Relaxed surfaces of BaSiTeO6 (P312)

Miller indices refer to the conventional cell with roughly a = 5.0 Å, c = 5.8 Å. A slab's termination, or an adsorbate's site, needn't be the most stable one. Unless it was free, the lattice is the bulk crystal's, which may come from another functional.

A (11-22) slab (6 Ba, 36 O, 6 Si and 6 Te atoms), relaxed in r2SCAN+rVV10:
54
Lattice="7.6479 0 0 0 8.6076 0 0 0 25.7522" pbc="T T F"
O 2.761 4.425 7.745
O 0.618 1.867 7.941
O 0.52 6.432 8.024
Ba 6.138 4.45 8.227
O 3.258 6.781 8.221
O 3.547 1.761 8.306
Te 2.014 2.856 8.55
Si 1.838 5.713 8.563
O 0.882 4.251 9.217
O 4.968 0.069 9.687
Ba 7.623 8.405 9.789
O 5.268 2.635 9.998
Te 3.758 7.205 10.012
Si 3.911 1.444 10.059
O 5.217 5.93 10.088
O 2.173 6.086 10.209
O 2.669 0.142 10.328
O 2.56 2.596 10.325
O 6.618 4.46 11.665
O 4.18 1.552 11.817
Te 5.538 2.893 11.916
Si 5.397 5.755 11.937
O 4.053 6.91 11.896
O 6.728 6.961 11.93
O 7.002 1.65 12.012
Ba 1.623 4.33 12.08
O 4.296 4.359 12.14
O 0.548 0.055 13.613
Ba 3.22 0.026 13.672
O 5.49 5.954 13.741
Si 7.095 1.452 13.816
O 5.764 2.657 13.822
Te 6.954 7.196 13.836
O 0.791 2.607 13.856
O 0.664 5.856 13.936
O 5.874 0.157 14.087
O 2.175 4.446 15.425
O 2.284 6.9 15.427
O 2.671 1.782 15.544
O 7.275 1.626 15.664
Te 1.086 2.901 15.74
Si 0.933 5.748 15.694
O 7.224 6.939 15.755
Ba 4.869 4.102 15.963
O 7.524 4.373 16.065
O 3.962 8.555 16.535
Si 3.006 1.409 17.19
Te 2.83 7.16 17.203
O 1.297 6.064 17.446
Ba 6.354 0.146 17.526
O 1.585 2.477 17.531
O 4.324 2.128 17.728
O 4.225 6.17 17.811
O 2.083 0.121 18.007

A (2-1-12) slab (6 Ba, 36 O, 6 Si and 6 Te atoms), relaxed in r2SCAN+rVV10:
54
Lattice="7.6479 0 0 0 8.6076 0 0 0 27.4615" pbc="T T F"
O 2.179 4.389 8.109
O 4.005 2.292 8.668
O 3.932 6.244 8.781
Ba 5.91 4.524 9.134
Te 2.39 2.914 9.271
Si 2.536 5.698 9.358
O 0.774 5.949 9.365
O 0.501 2.654 9.526
O 0.187 0.085 9.733
O 2.895 4.347 10.424
Ba 4.55 8.551 10.418
O 2.321 1.531 10.596
O 2.486 6.913 10.683
Si 0.538 1.413 10.888
Te 0.591 7.185 10.862
O 6.461 1.686 11.259
O 6.389 6.802 11.261
O 6.214 4.36 11.68
O 0.832 0.08 12.008
O 0.787 2.572 12.267
O 0.671 5.932 12.336
Te 6.612 2.858 12.818
Si 6.625 5.711 12.783
Ba 2.674 4.34 13.011
O 4.899 5.883 13.209
O 4.795 2.635 13.386
O 4.575 0.068 13.537
O 7.066 4.372 13.924
O 6.846 6.939 14.075
O 6.742 1.579 14.252
Ba 1.319 0.036 14.45
Te 5.029 7.162 14.643
Si 5.016 1.407 14.679
O 3.322 1.628 15.125
O 3.207 6.876 15.195
O 3.161 4.384 15.454
O 5.427 0.056 15.782
O 5.252 2.498 16.201
O 5.18 5.99 16.203
Te 3.402 2.881 16.599
Si 3.455 5.716 16.574
O 1.507 2.609 16.778
O 1.673 5.834 16.866
O 1.099 0.043 17.038
Ba 7.091 4.247 17.043
O 3.806 4.389 17.728
O 3.492 6.958 17.935
Si 1.457 1.394 18.104
O 3.219 1.646 18.097
Te 1.603 7.217 18.191
Ba 5.731 0.22 18.328
O 0.061 1.94 18.681
O 7.636 6.596 18.794
O 1.814 0.085 19.353

A (2-1-14) slab (9 Ba, 54 O, 9 Si and 9 Te atoms), relaxed in r2SCAN+rVV10:
81
Lattice="8.6076 0 0 0 11.5144 0 0 0 28.2145" pbc="T T F"
O 4.209 1.971 8.399
O 2.607 0.2 9.078
O 6.032 11.353 9.08
Ba 0.041 7.415 9.302
O 8.54 11.073 9.263
O 6.477 3.311 9.39
Te 5.711 1.644 9.503
O 2.228 3.238 9.581
Si 2.902 1.781 9.679
O 1.692 9.031 10.132
O 7.012 9.121 10.059
O 4.207 8.587 10.26
Ba 4.182 4.844 10.409
Si 7.207 10.913 10.421
Te 1.45 10.963 10.425
O 4.286 1.857 10.779
O 6.975 1.122 10.875
O 1.813 1.229 11.065
O 6.051 6.721 11.306
O 2.576 6.864 11.27
Ba 0.062 3.113 11.369
Te 5.712 8.633 11.429
Si 2.879 8.653 11.454
O 8.533 6.408 11.6
O 8.539 10.759 11.607
O 2.755 10.392 11.727
O 5.977 10.52 11.681
O 4.219 8.593 12.642
O 1.724 4.623 12.75
O 6.969 4.723 12.656
Te 1.435 6.53 12.835
Si 7.151 6.51 12.786
O 4.228 4.343 12.921
O 6.969 8.273 12.871
O 1.696 8.425 12.855
Ba 4.275 0.632 13.048
O 2.72 2.61 13.998
O 8.51 6.558 13.989
O 5.961 2.492 14.11
Si 2.881 4.402 14.107
Te 5.746 4.402 14.107
O 5.961 6.312 14.104
Ba 8.526 10.159 14.107
O 8.51 2.246 14.225
O 2.72 6.194 14.217
Ba 4.275 8.172 15.167
O 6.969 0.531 15.344
O 4.228 4.461 15.293
O 1.696 0.38 15.359
Te 1.435 2.275 15.379
Si 7.151 2.294 15.428
O 1.724 4.182 15.465
O 4.219 0.211 15.572
O 6.969 4.082 15.558
O 5.977 9.799 16.533
O 2.755 9.927 16.488
O 8.533 2.396 16.614
O 8.539 9.56 16.607
Si 2.879 0.151 16.76
Te 5.712 0.172 16.786
Ba 0.062 5.692 16.845
O 2.576 1.94 16.944
O 6.051 2.083 16.908
O 1.813 7.575 17.149
O 6.975 7.683 17.34
O 4.286 6.947 17.436
Ba 4.182 3.961 17.806
Te 1.45 9.356 17.79
Si 7.207 9.406 17.793
O 4.207 0.218 17.954
O 1.692 11.288 18.083
O 7.012 11.198 18.155
Si 2.902 7.023 18.536
O 2.228 5.566 18.634
Te 5.711 7.16 18.712
O 6.477 5.494 18.825
Ba 0.041 1.389 18.913
O 8.54 9.246 18.952
O 2.607 8.604 19.136
O 6.032 8.966 19.134
O 4.209 6.833 19.816

A (0001) slab (6 Ba, 36 O, 6 Si and 6 Te atoms), relaxed in r2SCAN+rVV10:
54
Lattice="4.9696 0 0 0 8.6076 0 0 0 33.2394" pbc="T T F"
Ba 0.027 0.006 8.299
O 1.559 6.079 9.685
O 3.931 7.003 9.746
O 1.983 8.561 9.716
O 4.096 1.667 9.809
O 1.446 2.638 9.751
O 4.374 4.189 9.775
Te 0.009 5.695 10.748
Te 2.478 1.476 10.848
Si 0.018 2.894 10.805
Si 2.468 7.145 10.796
O 3.38 6.001 11.81
O 1.014 6.976 11.821
O 3.017 8.523 11.842
O 0.888 1.709 11.89
O 3.533 2.685 11.883
O 0.599 4.228 11.853
Ba 2.497 4.335 13.714
Ba 4.957 8.576 13.708
O 4.091 1.7 15.566
O 1.467 2.69 15.57
O 4.408 4.221 15.58
O 1.58 6.012 15.576
O 3.926 6.97 15.571
O 1.922 8.529 15.561
Te 2.494 1.434 16.608
Si 0.01 2.869 16.618
Te 4.961 5.738 16.632
Si 2.475 7.172 16.621
O 0.905 1.709 17.664
O 3.528 2.667 17.668
O 0.563 4.225 17.678
O 3.363 6.004 17.674
O 1.018 6.994 17.669
O 3.046 8.525 17.659
Ba 4.957 0.031 19.526
Ba 2.497 4.273 19.531
O 1.597 6.012 21.349
O 4.074 1.697 21.429
O 1.471 2.672 21.418
O 4.438 4.219 21.397
O 3.921 6.988 21.357
O 1.886 8.531 21.387
Si 0.016 2.842 22.443
Te 0.007 5.78 22.391
Si 2.466 7.198 22.435
Te 2.476 1.391 22.491
O 3.359 5.971 23.43
O 3.523 2.699 23.493
O 0.502 4.257 23.523
O 1.039 6.941 23.488
O 3.08 8.493 23.464
O 0.925 1.775 23.555
Ba 2.458 4.31 24.94

A (11-22) slab (9 Ba, 54 O, 9 Si and 9 Te atoms), relaxed in r2SCAN+rVV10 with the first 27 atoms held:
81
Lattice="7.6479 0 0 0 8.6076 0 0 0 31.4183" pbc="T T F"
O 0.568 0.08 13.566
O 5.586 5.929 13.719
Ba 3.229 0 13.82
Si 7.053 1.435 13.82
O 0.782 2.599 13.817
O 5.676 2.599 13.824
Te 7.053 7.173 13.82
O 0.873 5.929 13.922
O 5.891 0.08 14.075
O 2.183 4.384 15.455
O 7.201 1.625 15.607
Te 1.02 2.869 15.709
Ba 4.844 4.304 15.709
Si 1.02 5.738 15.709
O 2.397 6.903 15.705
O 7.291 6.903 15.713
O 2.487 1.625 15.811
O 7.505 4.384 15.964
O 3.797 0.08 17.344
O 1.167 5.929 17.496
Ba 6.459 0 17.598
Si 2.635 1.435 17.598
O 1.258 2.599 17.602
O 4.012 2.599 17.594
Te 2.635 7.173 17.598
O 4.102 5.929 17.7
O 1.472 0.08 17.852
O 2.769 4.418 7.746
O 0.582 1.891 7.904
O 0.543 6.45 8.041
Ba 6.127 4.434 8.24
O 3.284 6.766 8.242
O 3.512 1.734 8.301
Te 1.993 2.851 8.526
Si 1.855 5.714 8.57
O 0.878 4.256 9.204
O 4.952 0.07 9.708
Ba 7.615 8.413 9.794
O 5.196 2.63 10.008
Te 3.765 7.193 10.041
Si 3.857 1.421 10.067
O 5.228 5.92 10.108
O 2.202 6.053 10.224
O 2.644 0.109 10.324
O 2.496 2.555 10.309
O 6.594 4.412 11.661
O 4.103 1.539 11.834
Te 5.476 2.867 11.922
Si 5.428 5.747 11.933
O 4.097 6.933 11.926
O 6.804 6.912 11.914
O 6.941 1.631 12.013
Ba 1.588 4.295 12.041
O 4.279 4.371 12.175
O 5.409 4.371 19.244
O 2.747 1.631 19.406
Ba 0.452 4.295 19.377
Te 4.212 2.867 19.497
Si 4.26 5.747 19.486
O 2.884 6.912 19.504
O 5.59 6.933 19.493
O 5.585 1.539 19.584
O 3.094 4.412 19.757
O 7.044 0.109 21.095
O 7.192 2.555 21.109
O 7.486 6.053 21.194
O 4.46 5.92 21.311
Si 5.831 1.421 21.351
O 4.491 2.63 21.41
Te 5.923 7.193 21.377
Ba 2.073 8.413 21.625
O 4.736 0.07 21.71
O 1.162 4.256 22.215
Si 0.185 5.714 22.849
Te 0.047 2.851 22.893
O 6.176 1.734 23.118
Ba 3.561 4.434 23.178
O 6.404 6.766 23.176
O 1.497 6.45 23.378
O 1.458 1.891 23.514
O 6.919 4.418 23.673
